Relaxed surfaces of Si2BP (I-42d)

Miller indices refer to the conventional cell with roughly a = 5.0 Å, c = 9.9 Å. A slab's termination, or an adsorbate's site, needn't be the most stable one. Unless it was free, the lattice is the bulk crystal's, which may come from another functional.

A (323) slab (18 B, 18 P and 36 Si atoms), relaxed in r2SCAN+rVV10 with the first 27 atoms held:
72
Lattice="9.2543 0 0 -3.9027 10.3032 0 0 0 24.8501" pbc="T T F"
B 4.627 1.789 10.382
B 1.328 2.888 10.699
Si 1.808 4.841 10.664
P 7.283 3.988 11.016
Si -1.233 6.155 11.043
Si 4.852 7.187 11.051
P 3.983 5.087 11.333
Si 1.293 8.071 11.306
B 0.684 6.186 11.65
Si -2.136 9.238 11.932
B -2.615 7.285 11.967
Si 7.981 0.248 12.311
Si 4.811 1.281 12.319
P 3.34 8.385 12.284
Si 1.253 2.165 12.574
P 0.04 9.484 12.601
B 0.644 0.28 12.918
B 6.599 1.379 13.235
Si 7.078 3.332 13.2
P 3.299 2.479 13.552
Si 4.038 4.646 13.579
Si 0.868 5.678 13.587
Si 6.564 6.563 13.842
P 0 3.578 13.869
B 5.955 4.677 14.186
B 2.656 5.777 14.503
Si 3.135 7.729 14.468
P 6.681 0.94 7.227
Si 0.441 2.056 7.16
Si -0.032 5.444 7.268
B 8.569 0.514 7.394
P 2.691 1.977 7.386
Si 6.826 3.126 7.578
B -0.575 3.606 7.76
Si 3.449 3.999 7.791
B 5.349 4.351 8.098
Si 5.831 6.244 8.414
Si -0.448 8.774 8.44
P 1.967 5.54 8.454
P -1.256 6.666 8.777
Si 2.754 7.613 8.82
Si 5.254 9.587 8.817
B 4.689 7.685 9.071
Si 5.815 0.477 9.336
B 1.355 8.829 9.388
Si 2.706 1.781 9.731
Si -0.452 2.789 9.703
P -1.925 9.902 9.745
P 7.931 0.688 10.131
Si 5.242 3.655 10.074
P -0.652 6.875 14.831
Si 0.1 9.039 14.891
Si -3.131 10.149 14.881
P 5.306 7.99 15.082
Si 6.568 0.738 15.173
B 2.029 9.123 15.491
B -1.288 10.234 15.723
Si 3.25 1.83 15.763
Si -0.024 3.008 16.116
Si 5.971 4.115 16.16
P 8.564 0.86 16.307
B 1.943 3.267 16.307
Si 2.59 5.14 16.445
P 5.328 1.981 16.634
B -1.365 4.423 16.665
Si -0.856 6.335 17.078
Si 2.557 8.11 17.098
Si 5.015 7.323 17.242
Si -1.62 9.491 17.535
P 4.545 5.177 17.589
B -2.283 7.724 17.56
P 1.322 6.442 17.922

A (215) slab (28 B, 28 P and 56 Si atoms), relaxed in r2SCAN+rVV10 with the first 44 atoms held:
112
Lattice="9.2543 0 0 -4.0238 17.7542 0 0 0 24.0221" pbc="T T F"
Si 1.532 3.087 10.131
Si 4.147 11.964 10.131
B 2.656 4.755 10.171
B 5.271 13.632 10.171
Si 7.358 1.772 10.284
Si 0.719 10.649 10.284
P -0.644 3.671 10.539
P 1.972 12.548 10.539
Si 3.799 0.9 10.58
Si 6.415 9.777 10.58
P 5.311 2.588 10.907
P -1.328 11.465 10.907
Si 0.629 0.049 11.163
Si 3.245 8.926 11.163
B 2.012 1.505 11.275
B 4.627 10.382 11.275
B 7.967 0.421 11.643
Si 0.204 7.631 11.603
B 1.328 9.298 11.643
Si 2.82 16.508 11.603
Si 6.03 6.316 11.755
Si -0.609 15.193 11.755
P 7.283 8.215 12.011
P 0.644 17.092 12.011
Si 2.471 5.444 12.051
Si 5.087 14.321 12.051
P 3.983 7.132 12.379
P -2.656 16.009 12.379
Si -0.698 4.592 12.635
Si 1.917 13.47 12.635
B 0.684 6.049 12.747
B 3.299 14.926 12.747
Si 5.516 3.298 13.074
B 6.639 4.965 13.115
Si -1.124 12.175 13.074
B 0 13.842 13.115
Si 2.087 1.983 13.227
Si 4.702 10.86 13.227
Si 7.783 1.111 13.523
P 3.34 3.882 13.483
Si 1.144 9.988 13.523
P 5.955 12.759 13.483
P 0.04 2.799 13.851
P 2.656 11.676 13.851
Si 3.325 1.792 7.182
P -1.844 12.575 7.421
Si 6.811 2.922 7.472
P 4.672 3.689 7.455
Si 2.583 9.609 7.496
Si 0.337 11.901 7.494
B 1.698 13.284 7.481
B 3.33 13.264 7.567
B -0.784 3.91 7.663
Si 6.136 10.797 7.766
P 0.867 2.775 7.881
P 3.993 11.469 7.858
B 0.765 10.138 8.246
Si 9.022 0.902 8.274
B 7.124 1.166 8.27
Si -0.635 8.83 8.508
Si 1.695 17.651 8.504
B 3.796 0.304 8.606
B 6.666 9.097 8.628
Si 2.119 6.062 8.668
Si 4.37 14.661 8.734
Si 5.514 7.522 8.925
Si -1.247 16.42 8.921
P -3.476 16.687 8.912
P 3.333 8.024 9.034
Si 7.878 5.213 9.065
Si 1.048 14.159 9.137
P 0.116 6.929 9.407
P 2.529 15.802 9.463
Si 4.579 4.378 9.616
Si -2.085 13.253 9.637
B 6.025 5.806 9.747
B -0.742 14.734 9.798
Si 4.663 0.155 14.141
B 5.98 1.661 14.206
Si -1.985 9.062 14.15
B -0.651 10.581 14.174
B 2.755 0.554 14.505
Si -2.481 16.734 14.519
Si 4.085 7.875 14.578
B 5.333 9.451 14.564
Si 0.593 6.554 14.731
Si 3.344 15.575 14.75
Si 6.513 5.665 15.024
Si -0.011 14.545 15.035
P 1.897 8.43 15.077
P 4.71 17.48 15.108
B 4.583 6.099 15.334
B -1.934 14.975 15.309
P -1.356 7.388 15.565
P 1.341 16.299 15.56
Si 3.207 4.67 15.671
B 1.227 4.924 15.735
Si 5.989 13.512 15.691
B 4.031 13.965 15.698
Si 5.773 2.614 15.883
Si -0.033 3.383 16.04
Si 2.698 12.51 16.041
Si -0.412 11.169 16.073
Si 2.345 1.448 16.171
Si 5.052 10.437 16.219
P 7.147 4.151 16.663
B 3.159 10.709 16.711
P 0.615 13.102 16.655
Si 1.489 9.722 16.936
P 3.856 2.911 17.037
P -2.548 11.736 17.044
Si 0.202 1.163 17.057

A (301) slab (28 B, 28 P and 56 Si atoms), relaxed in r2SCAN+rVV10 with the first 42 atoms held:
112
Lattice="9.9149 0 0 -2.4787 14.9656 0 0 0 25.1622" pbc="T T F"
Si 3.718 5.489 10.492
Si 8.676 5.489 10.492
P 0 11.719 10.527
P 4.957 11.719 10.527
B 2.479 14.144 10.934
B 7.436 14.144 10.934
Si 0.998 7.875 11.138
Si 5.955 7.875 11.138
B 2.479 1.605 11.342
B 7.436 1.605 11.342
P 0 4.031 11.749
P 4.957 4.031 11.749
Si -1.239 10.26 11.784
Si 3.718 10.26 11.784
Si 1.481 12.726 11.953
Si 6.438 12.726 11.953
Si 1.239 0.227 12.122
Si 6.197 0.227 12.122
P 2.479 6.456 12.156
P 7.436 6.456 12.156
B 0 8.882 12.564
B 4.957 8.882 12.564
Si 3.476 2.612 12.767
Si 8.434 2.612 12.767
B 2.479 11.308 12.971
B 7.436 11.308 12.971
Si 1.239 4.998 13.413
Si 6.197 4.998 13.413
P 0 13.734 13.379
P 4.957 13.734 13.379
Si -0.998 7.464 13.582
Si 3.96 7.464 13.582
P 0 1.194 13.786
P 4.957 1.194 13.786
Si 1.239 9.93 13.751
Si 6.197 9.93 13.751
B 2.479 3.62 14.193
B 7.436 3.62 14.193
Si -1.481 12.316 14.397
Si 3.476 12.316 14.397
B 0 6.046 14.601
B 4.957 6.046 14.601
P -0.447 5.319 6.789
Si 5.865 0.831 7.089
Si 1.59 1.465 7.145
P 7.805 6.872 7.097
Si 5.867 13.007 7.121
Si 4.108 11.443 7.156
P 1.995 7.78 7.321
Si 1.85 13.939 7.448
B 4.815 9.814 7.843
B 0.708 9.032 8.005
B 2.462 12.169 7.975
Si 3.112 3.107 8.128
Si 8.694 3.807 8.174
B 7.222 12.297 8.268
P 4.913 14.607 8.4
Si 1.146 5.962 8.471
P -0.016 14.686 8.461
Si 3.861 8.291 8.604
Si 6.438 5.998 8.69
Si -0.967 8.111 8.682
P 0.027 2.053 8.808
Si 6.256 10.685 8.815
Si 1.324 10.762 8.848
P 4.909 1.983 8.882
B 2.409 4.556 9.252
B 7.313 4.392 9.367
Si -1.465 13.2 9.483
Si 3.519 13.195 9.506
B 4.926 6.875 9.619
B -0.005 6.82 9.818
Si 8.661 0.56 10.1
P 7.493 9.242 10.078
Si 3.713 0.555 10.199
P 2.513 9.302 10.158
Si 1.468 3.038 10.315
Si 6.381 2.965 10.35
P 7.395 8.459 14.902
Si 1.188 14.768 15.013
P 2.449 8.456 15.121
Si 6.192 14.684 15.102
Si 1.409 2.287 15.179
Si 6.381 2.243 15.292
P 4.942 10.899 15.326
Si 3.711 4.699 15.435
Si 8.654 4.717 15.456
P 0.013 10.852 15.51
B 2.379 13.418 15.735
B 7.392 13.218 15.9
Si 1.068 6.832 16.106
Si 6.083 7.001 16.056
B 2.43 0.798 16.213
B 7.355 0.761 16.307
Si -1.332 9.306 16.634
P 0.012 3.213 16.689
Si 3.814 9.47 16.705
P 5.06 3.363 16.778
Si 1.526 11.989 16.809
Si 3.848 14.131 16.793
Si -1.651 14.768 16.806
B -0.673 7.416 16.904
Si 6.283 11.823 16.896
B 5.616 8.688 17.049
Si 3.151 2.341 17.178
P 2.64 5.679 17.201
P 7.88 6.055 17.151
Si 9.006 1.246 17.31
B 6.789 9.903 17.272
B 3.133 11.153 17.518
Si 1.648 3.862 18.237
P 4.44 12.448 18.154

A (101) slab (12 B, 12 P and 24 Si atoms), relaxed in r2SCAN+rVV10 with the first 18 atoms held:
48
Lattice="6.0408 0 0 -1.9724 9.0417 0 0 0 27.0017" pbc="T T F"
Si 1.07 1.143 11.287
Si 3.104 5.664 11.287
P 4.993 0.472 11.841
P 0.986 4.992 11.841
Si 3.892 2.326 12.61
Si -0.115 6.847 12.61
B 1.972 1.831 12.947
B 4.007 6.351 12.947
Si 0.872 3.42 13.501
Si 2.906 7.941 13.501
B 4.993 3.19 14.054
B 0.986 7.71 14.054
Si 2.056 0.434 14.392
Si 4.09 4.955 14.392
P 5.979 0.028 15.161
P 1.972 4.549 15.161
Si 5.076 2.058 15.714
Si 1.07 6.579 15.714
P -0.952 8.465 7.26
P 3.49 4.405 7.413
Si 1.303 8.367 7.471
Si 1.863 5.964 8.103
B 4.077 0.894 8.446
Si 0.026 1.099 8.396
B -0.073 5.434 8.629
Si 2.99 2.644 8.881
Si -1.233 7 9.014
B 1.068 2.301 9.543
B 2.921 6.811 9.666
Si 0.061 3.993 9.975
Si 2.075 8.558 10.031
P 3.996 3.595 10.728
P -0.069 8.139 10.722
P 2.968 1.297 16.244
P -1.053 5.897 16.282
Si 1.96 3.175 16.978
Si 3.812 7.753 17.012
B 0.063 2.773 17.338
B 1.925 7.236 17.455
Si 5.037 4.33 17.99
Si 0.803 8.962 18.097
B 3.15 3.795 18.453
Si 5.659 1.34 18.589
B -1.218 8.675 18.586
Si 2.27 5.72 18.899
P 3.616 1.796 19.403
Si 4.449 6.944 19.531
P 0.021 5.419 19.775

A (213) slab (24 B, 24 P and 48 Si atoms), relaxed in r2SCAN+rVV10 with the first 36 atoms held:
96
Lattice="11.0851 0 0 -2.217 11.8764 0 0 0 24.791" pbc="T T F"
Si 2.879 0.654 10.534
Si 1.771 6.592 10.534
P 0 5.142 10.584
P -1.109 11.08 10.584
Si 3.664 3.873 10.903
Si 2.555 9.811 10.903
B 2.217 2.483 11.043
B 1.109 8.421 11.043
Si 5.989 1.033 11.094
Si 4.88 6.971 11.094
B 3.326 5.763 11.502
B 2.217 11.701 11.502
Si 7.422 4.373 11.642
Si 6.313 10.311 11.642
P 5.543 3.104 11.962
P 4.434 9.042 11.962
P 7.76 0.445 12.421
Si 9.53 1.896 12.37
P 6.651 6.383 12.421
Si 8.422 7.834 12.37
Si -0.77 5.115 12.74
Si -1.879 11.053 12.74
Si 1.555 2.274 12.93
B 8.868 3.725 12.88
Si 0.446 8.213 12.93
B 7.76 9.663 12.88
B 0 1.066 13.339
B -1.109 7.004 13.339
Si 2.987 5.614 13.479
Si 1.879 11.553 13.479
P 1.109 4.346 13.798
P 0 10.284 13.798
Si 5.096 3.137 14.207
Si 3.988 9.075 14.207
P 3.326 1.687 14.257
P 2.217 7.625 14.257
P 8.314 8.098 7.077
Si -1.476 9.92 7.229
Si 2.723 4.477 7.256
Si 1.824 10.544 7.275
Si 0.35 7.431 7.439
B -2.052 11.751 7.473
Si 1.498 1.227 7.566
B 9.622 6.795 7.665
B 0.316 9.345 7.669
Si 5.295 1.926 7.776
B 1.488 3.12 8.042
Si 4.073 7.791 7.994
P 3.513 0.617 8.284
P 2.209 6.489 8.305
P 4.412 3.835 8.728
P 3.378 9.807 8.758
Si 6.081 5.308 8.989
Si 7.084 8.483 8.992
Si 5.073 11.234 9.014
B 6.671 1.209 9.151
B 5.571 7.157 9.169
Si 8.177 11.65 9.203
Si 8.033 2.584 9.345
Si 9.269 5.75 9.302
B 7.752 4.488 9.617
B 6.705 10.376 9.62
Si -0.3 9.065 9.714
Si 0.736 3.139 9.848
P 9.98 1.834 10.116
P 8.889 7.815 10.19
Si 7.037 0.368 14.573
Si 6.002 6.318 14.627
B 4.507 4.987 14.675
B 3.328 10.895 14.717
Si 8.252 3.563 14.83
Si 7.159 9.462 14.817
B 6.663 2.326 15.144
B 5.595 8.226 15.134
Si 10.651 1.03 15.326
Si 9.467 6.883 15.336
P 6.65 11.524 15.671
P 7.714 5.523 15.864
Si -0.61 10.205 16.036
Si 0.52 4.252 16.06
B 1.217 0.289 16.156
B 0.065 6.196 16.155
P 9.85 2.879 16.331
P 8.739 8.807 16.323
Si 3.588 4.961 16.401
Si 2.673 1.628 16.468
Si 1.514 7.533 16.459
B 1.151 9.488 16.603
B 2.285 3.565 16.665
Si 2.707 10.723 16.654
Si 6.319 1.462 16.866
Si 4.744 8.348 16.871
P 4.379 0.821 17.731
P 3.326 6.794 17.68
Si 7.976 0.012 17.782
P 4.343 10.08 18.153

A (213) slab (24 B, 24 P and 48 Si atoms), relaxed in r2SCAN+rVV10 with the first 36 atoms held:
96
Lattice="11.0851 0 0 -2.217 11.8764 0 0 0 24.791" pbc="T T F"
Si 2.879 0.654 10.534
Si 1.771 6.592 10.534
P 0 5.142 10.584
P -1.109 11.08 10.584
Si 3.664 3.873 10.903
Si 2.555 9.811 10.903
B 2.217 2.483 11.043
B 1.109 8.421 11.043
Si 5.989 1.033 11.094
Si 4.88 6.971 11.094
B 3.326 5.763 11.502
B 2.217 11.701 11.502
Si 7.422 4.373 11.642
Si 6.313 10.311 11.642
P 5.543 3.104 11.962
P 4.434 9.042 11.962
P 7.76 0.445 12.421
Si 9.53 1.896 12.37
P 6.651 6.383 12.421
Si 8.422 7.834 12.37
Si -0.77 5.115 12.74
Si -1.879 11.053 12.74
Si 1.555 2.274 12.93
B 8.868 3.725 12.88
Si 0.446 8.213 12.93
B 7.76 9.663 12.88
B 0 1.066 13.339
B -1.109 7.004 13.339
Si 2.987 5.614 13.479
Si 1.879 11.553 13.479
P 1.109 4.346 13.798
P 0 10.284 13.798
Si 5.096 3.137 14.207
Si 3.988 9.075 14.207
P 3.326 1.687 14.257
P 2.217 7.625 14.257
P 8.317 8.093 7.072
Si 2.73 4.471 7.246
Si -1.475 9.913 7.233
Si 1.819 10.546 7.243
Si 0.345 7.432 7.423
B -2.044 11.748 7.474
Si 1.499 1.232 7.56
B 9.625 6.791 7.659
B 0.316 9.345 7.682
Si 5.291 1.925 7.78
B 1.486 3.124 8.036
Si 4.048 7.793 8.072
P 3.509 0.61 8.284
P 2.198 6.478 8.298
P 4.413 3.835 8.73
P 3.366 9.826 8.756
Si 6.085 5.305 8.986
Si 7.092 8.49 8.989
Si 5.077 11.239 9.007
B 6.67 1.209 9.15
B 5.583 7.159 9.169
Si 8.181 11.653 9.207
Si 8.033 2.586 9.345
Si 9.273 5.75 9.297
B 7.754 4.49 9.617
B 6.707 10.379 9.62
Si -0.301 9.067 9.716
Si 0.739 3.14 9.845
P 9.98 1.837 10.115
P 8.891 7.812 10.189
Si 7.038 0.367 14.573
Si 6.001 6.318 14.629
B 4.506 4.987 14.676
B 3.329 10.895 14.716
Si 8.254 3.561 14.831
Si 7.158 9.463 14.817
B 6.663 2.326 15.145
B 5.596 8.226 15.134
Si 10.652 1.029 15.326
Si 9.468 6.883 15.335
P 6.65 11.525 15.673
P 7.715 5.523 15.861
Si -0.609 10.206 16.035
Si 0.526 4.251 16.059
B 1.217 0.289 16.158
B 0.067 6.195 16.154
P 9.853 2.879 16.33
P 8.74 8.806 16.322
Si 3.589 4.959 16.404
Si 2.673 1.629 16.469
Si 1.516 7.532 16.461
B 1.153 9.488 16.602
B 2.287 3.565 16.672
Si 2.707 10.724 16.654
Si 6.32 1.46 16.867
Si 4.745 8.348 16.872
P 4.379 0.822 17.731
P 3.327 6.795 17.682
Si 7.981 0.015 17.788
P 4.344 10.082 18.15

A (113) slab (18 B, 18 P and 36 Si atoms), relaxed in r2SCAN+rVV10 with the first 27 atoms held:
72
Lattice="7.0109 0 0 3.5054 14.4015 0 0 0 24.3147" pbc="T T F"
P 1.753 2.96 10.27
B 5.258 2.96 10.27
Si 3.676 8.166 10.452
Si 6.84 7.916 10.686
P 3.505 5.921 10.869
B 7.011 5.921 10.869
Si 8.593 11.126 11.051
Si 5.429 10.877 11.285
B 5.258 8.881 11.467
P 8.764 8.881 11.467
Si 3.676 14.087 11.65
Si 6.84 13.837 11.883
P 3.505 11.842 12.066
B 7.011 11.842 12.066
Si 5.087 2.646 12.249
Si 1.924 2.396 12.482
B 1.753 0.401 12.665
P 5.258 0.401 12.665
Si 7.182 5.606 12.847
Si 3.335 5.356 13.081
B 3.505 3.361 13.264
P 7.011 3.361 13.264
Si 5.087 8.567 13.446
Si 8.934 8.317 13.68
B 1.753 6.322 13.862
P 5.258 6.322 13.862
Si 7.182 11.527 14.045
Si 3.257 4.574 7.165
P 0.771 2.502 7.301
Si 5.105 7.784 7.26
Si 7.237 4.628 7.502
B 2.675 2.806 7.642
B 1.78 5.731 7.792
P 5.218 5.501 7.863
Si 7.16 10.779 7.902
Si 1.868 7.636 8.031
B 3.552 8.532 8.416
P 6.923 8.566 8.482
Si 5.072 13.704 8.509
Si 3.383 10.459 8.64
B 8.754 11.458 9.022
P 5.308 11.497 9.072
Si 8.963 13.386 9.228
Si 3.651 2.207 9.268
Si 6.88 2.009 9.441
P 6.978 14.358 9.641
B 0.03 0.024 9.651
Si 1.567 5.218 9.85
Si 5.434 4.943 10.087
Si 3.363 11.287 14.304
B 3.498 9.292 14.44
P 7.01 9.261 14.489
Si 1.704 0.096 14.676
Si 8.791 14.278 14.925
P 5.275 12.268 15.119
B 8.791 12.267 15.06
B 6.98 0.902 15.254
Si 3.545 2.971 15.279
Si 6.958 2.894 15.524
B 5.235 3.868 15.849
P 3.476 0.797 15.919
Si 1.755 5.913 15.878
Si 5.305 5.856 16.121
Si 3.637 8.943 16.426
P 1.794 3.74 16.52
B 7.069 6.76 16.456
Si 8.061 11.487 16.7
Si 7.008 8.72 16.801
B 5.355 9.794 17.035
P 3.498 6.764 17.111
Si 5.795 11.698 17.278
P 8.87 9.701 17.697

A (321) slab (16 B, 16 P and 32 Si atoms), relaxed in r2SCAN+rVV10 with the first 24 atoms held:
64
Lattice="6.0408 0 0 1.9106 14.6983 0 0 0 24.9541" pbc="T T F"
P 2.959 7.899 10.605
B 4.007 1.936 10.945
Si 6.881 8.687 10.974
Si 2.087 2.454 11.248
B 6.965 10.672 11.286
Si 5.046 11.271 11.257
P 1.972 4.709 11.626
Si 5.895 5.578 11.663
P 4.931 13.444 11.966
B 5.979 7.481 12.307
Si 2.813 14.232 12.336
B 0.986 1.518 12.647
Si 5.107 2.117 12.618
Si 4.059 7.999 12.61
P 3.945 10.254 12.988
Si 1.827 11.123 13.025
P 4.993 4.291 13.328
Si 2.875 5.078 13.698
B 1.911 13.026 13.669
B 2.959 7.063 14.009
Si 1.039 7.662 13.98
Si 6.032 13.543 13.972
P 4.007 1.1 14.349
Si 1.889 1.969 14.387
P 4.185 2.777 7.346
Si 4.067 0.522 7.437
B 7.509 14.044 7.49
P 7.113 12.164 7.722
Si 2.23 3.618 8.006
B 1.898 5.454 8.335
Si 5.061 12.396 8.538
Si 0.978 0.102 8.607
B 4.744 14.296 8.615
P 6.187 8.36 8.732
Si 6.201 6.094 8.832
P 0.92 2.286 9.215
Si 4.246 9.202 9.337
Si 4.847 3.119 9.55
B 3.934 11.108 9.508
Si 3.088 5.755 9.83
Si 1.979 11.621 9.807
B 4.943 5.089 9.926
Si 3.913 0.029 10.301
P 1.872 13.828 10.358
P 6.967 9.842 14.709
B 1.926 3.864 15.025
Si 4.875 10.635 15.091
Si 6.057 4.329 15.381
B 4.925 12.632 15.423
Si 3.003 13.299 15.385
P 5.96 6.605 15.723
Si 3.815 7.48 15.789
P 1.217 0.726 16.183
Si 5.079 1.169 16.343
B 3.863 9.446 16.36
B 4.796 3.182 16.502
Si 3.142 4.218 16.52
Si 2.014 10.134 16.72
Si 6.238 13.428 16.689
P 2.058 12.368 17.284
P 3.165 6.195 17.602
Si 1.06 7.028 17.623
B 6.787 8.947 17.679
Si 5.011 9.498 17.979

A (102) slab (12 B, 12 P and 24 Si atoms), relaxed in r2SCAN+rVV10:
48
Lattice="4.9574 0 0 0 13.9684 0 0 0 22.7905" pbc="T T F"
P 2.613 1.713 6.815
Si 1.225 3.54 6.779
P 2.547 12.195 6.832
B 2.346 8.757 7.237
B 2.196 5.177 7.306
Si 1.596 7.009 7.254
Si 1.393 0.016 7.481
Si 1.398 10.396 7.524
Si 3.733 8.919 8.594
P 0.004 3.465 8.704
Si 3.896 12.227 8.722
Si 3.494 5.206 8.79
P 4.909 6.981 8.764
B 4.9 10.512 8.815
B 4.902 13.96 8.785
Si 3.661 1.575 8.871
Si 1.215 0.161 10.374
B 2.454 1.731 10.486
Si 1.441 3.464 10.482
B 2.446 5.209 10.528
P 2.466 8.727 10.533
P 2.448 12.214 10.511
Si 0.975 10.468 10.559
Si 1.229 6.809 10.689
Si 3.708 5.374 12.102
Si 3.454 1.714 12.232
P 4.945 3.456 12.257
B 4.925 6.973 12.263
Si 3.92 8.719 12.308
B 4.933 10.451 12.305
P 4.927 13.936 12.28
Si 3.693 12.021 12.417
Si 1.182 10.607 13.92
B 2.421 1.67 13.976
P 2.43 5.201 14.027
Si 1.016 6.977 14
B 2.423 12.19 14.006
P 2.482 8.717 14.087
Si 1.417 13.924 14.068
Si 1.254 3.263 14.197
Si 3.877 1.787 15.267
Si 3.872 12.167 15.31
Si 4.074 5.173 15.537
B 4.675 7.006 15.484
B 4.824 3.425 15.553
Si 3.704 8.642 16.011
P 0.135 10.469 15.975
P 0.068 13.955 15.959

A (323) slab (18 B, 18 P and 36 Si atoms), relaxed in r2SCAN+rVV10 with the first 29 atoms held:
72
Lattice="9.2543 0 0 -3.9027 10.3032 0 0 0 24.8152" pbc="T T F"
B -2.615 7.285 10.347
Si -2.136 9.238 10.312
Si 7.981 0.248 10.691
Si 4.811 1.281 10.699
P 3.34 8.385 10.664
Si 1.253 2.165 10.954
P 0.04 9.484 10.981
B 0.644 0.28 11.298
B 6.599 1.379 11.615
Si 7.078 3.332 11.58
P 3.299 2.479 11.932
Si 4.038 4.646 11.959
Si 0.868 5.678 11.967
P 0 3.578 12.249
Si 6.564 6.563 12.222
B 5.955 4.677 12.566
Si 3.135 7.729 12.848
B 2.656 5.777 12.883
P -0.644 6.876 13.2
Si 0.095 9.043 13.227
Si -3.075 10.075 13.235
Si 6.524 0.657 13.49
P 5.311 7.975 13.517
B 2.012 9.074 13.834
Si 3.095 1.823 14.116
B -1.287 10.174 14.151
P 8.57 0.97 14.468
Si 0.055 3.137 14.495
Si 6.139 4.169 14.503
P 1.345 5.642 6.824
Si 5.125 9.574 6.969
P -0.825 6.311 7.07
Si 2.517 7.511 7.241
Si -0.475 8.449 7.456
B 4.369 7.894 7.724
B 1.336 8.932 7.829
Si 5.751 0.466 8.119
Si -0.508 2.855 8.056
P -2.065 9.881 8.079
Si 5.23 3.798 8.303
P 7.941 0.728 8.402
Si 2.671 1.696 8.438
B 4.602 1.893 8.701
B 1.28 2.907 9.034
Si 1.755 4.88 9.016
P 7.252 3.958 9.4
Si -1.225 6.115 9.416
Si 4.861 7.107 9.457
P 3.953 5.056 9.704
Si 1.284 8.04 9.749
B 0.659 6.169 10.074
P 5.27 2.042 14.815
Si 2.552 5.111 14.8
B 1.95 3.2 15.064
B -1.3 4.313 15.395
Si -0.687 6.222 15.42
P 4.636 5.329 15.78
Si 5.358 7.468 15.753
Si 2.072 8.501 15.805
B -1.93 7.704 15.977
Si -1.257 9.578 16.116
P 1.402 6.373 16.28
B 3.995 8.81 16.289
Si 8.537 0.356 16.711
Si 2.286 2.447 16.831
Si 5.337 1.339 17.076
Si 7.266 3.573 17.102
P 0.696 9.541 17.258
B 7.259 1.68 17.355
B 4.078 2.805 17.524
P 1.374 0.544 17.591
Si 5.158 4.395 17.797

A (305) slab (18 B, 18 P and 36 Si atoms), relaxed in r2SCAN+rVV10 with the first 26 atoms held:
72
Lattice="4.9574 0 0 -2.4787 19.2724 0 0 0 24.9511" pbc="T T F"
P 2.479 5.941 10.498
Si 0.998 4.202 10.656
P 2.479 2.463 10.815
B 0 18.258 11.131
Si 1.239 0.569 11.158
Si -0.998 16.519 11.289
Si -1.239 13.197 11.42
B 0 14.78 11.447
P 0 11.302 11.764
Si 3.476 9.564 11.922
P 0 7.825 12.08
B 0 4.347 12.396
Si 3.718 5.93 12.423
Si 3.96 2.608 12.555
B 0 0.869 12.713
Si 1.239 18.558 12.686
P 2.479 16.664 13.029
Si 0.998 14.925 13.187
P 2.479 13.186 13.346
B 2.479 9.708 13.662
Si 1.239 11.292 13.689
Si 1.481 7.97 13.82
Si 1.239 4.647 13.951
B 2.479 6.231 13.978
P 2.479 2.753 14.295
Si 0.998 1.014 14.453
P 2.625 5.734 6.868
B 2.36 2.253 7.518
Si 1.451 3.948 7.622
Si 1.741 7.668 7.574
Si 1.647 0.483 7.723
B -0.085 18.009 7.716
P 0.149 14.406 7.756
P -0.022 10.889 8.027
Si -0.931 16.341 7.993
B 0.049 7.574 8.605
Si 3.623 9.042 8.616
Si -1.107 12.746 8.559
Si 3.986 5.831 8.695
Si 3.76 2.514 8.862
B -0.005 4.108 8.924
P -0.025 0.59 9.198
Si 0.979 18.129 9.356
P 2.453 16.349 9.562
Si 1.391 11.086 9.925
B 2.406 12.851 9.856
Si 1.197 14.453 9.856
Si 1.258 7.842 10.216
B 2.467 9.415 10.213
P -0.013 18.55 14.526
Si -1.189 16.681 14.909
B 0.113 15.144 15.017
B -0.026 11.619 15.243
Si -0.962 13.404 15.17
Si -1.291 10.042 15.266
P -0.032 8.132 15.558
Si 3.465 6.344 15.753
P -0.043 4.588 15.922
B 4.763 1.058 16.147
Si 3.69 2.689 16.233
Si 1.643 15.432 16.371
Si 1.255 18.593 16.371
Si 1.449 11.699 16.52
B 2.699 17.175 16.571
Si 1.534 8.082 17.136
P 2.648 13.52 17.054
Si 1.279 1.047 17.415
Si 1.587 4.595 17.444
B 2.335 6.365 17.357
P 2.637 10.014 17.381
B 2.237 2.766 17.546
P -0.695 18.114 17.737

A (305) slab (18 B, 18 P and 36 Si atoms), relaxed in r2SCAN+rVV10 with the first 26 atoms held:
72
Lattice="4.9574 0 0 -2.4787 19.2724 0 0 0 24.9511" pbc="T T F"
P 2.479 5.941 10.498
Si 0.998 4.202 10.656
P 2.479 2.463 10.815
B 0 18.258 11.131
Si 1.239 0.569 11.158
Si -0.998 16.519 11.289
Si -1.239 13.197 11.42
B 0 14.78 11.447
P 0 11.302 11.764
Si 3.476 9.564 11.922
P 0 7.825 12.08
B 0 4.347 12.396
Si 3.718 5.93 12.423
Si 3.96 2.608 12.555
B 0 0.869 12.713
Si 1.239 18.558 12.686
P 2.479 16.664 13.029
Si 0.998 14.925 13.187
P 2.479 13.186 13.346
B 2.479 9.708 13.662
Si 1.239 11.292 13.689
Si 1.481 7.97 13.82
Si 1.239 4.647 13.951
B 2.479 6.231 13.978
P 2.479 2.753 14.295
Si 0.998 1.014 14.453
P 2.621 5.731 6.867
B 2.363 2.254 7.512
Si 1.449 3.945 7.626
Si 1.738 7.667 7.571
Si 1.646 0.487 7.716
B -0.097 18.004 7.732
P 0.154 14.4 7.758
P -0.022 10.888 8.027
Si -0.939 16.331 7.98
B 0.046 7.572 8.602
Si 3.622 9.042 8.614
Si -1.108 12.744 8.556
Si 3.985 5.828 8.693
Si 3.759 2.509 8.859
B -0.009 4.106 8.924
P -0.021 0.59 9.2
Si 0.986 18.127 9.361
P 2.453 16.347 9.557
Si 1.392 11.085 9.926
B 2.406 12.851 9.856
Si 1.197 14.453 9.857
Si 1.256 7.841 10.215
B 2.468 9.414 10.21
P -0.014 18.551 14.527
Si -1.189 16.68 14.909
B 0.111 15.143 15.016
B -0.022 11.612 15.248
Si -0.957 13.395 15.17
Si -1.277 10.013 15.275
P 0.016 8.122 15.603
Si 3.509 6.371 15.716
P -0.042 4.594 15.908
B 4.759 1.066 16.15
Si 3.678 2.696 16.242
Si 1.643 15.43 16.367
Si 1.253 18.597 16.373
Si 1.443 11.679 16.54
B 2.693 17.176 16.57
P 2.646 13.518 17.045
B 2.189 6.412 17.187
P 2.623 9.996 17.336
Si 1.278 1.041 17.417
Si 1.567 4.575 17.473
Si 1.244 8.149 17.522
B 2.239 2.753 17.571
P -0.699 18.11 17.734
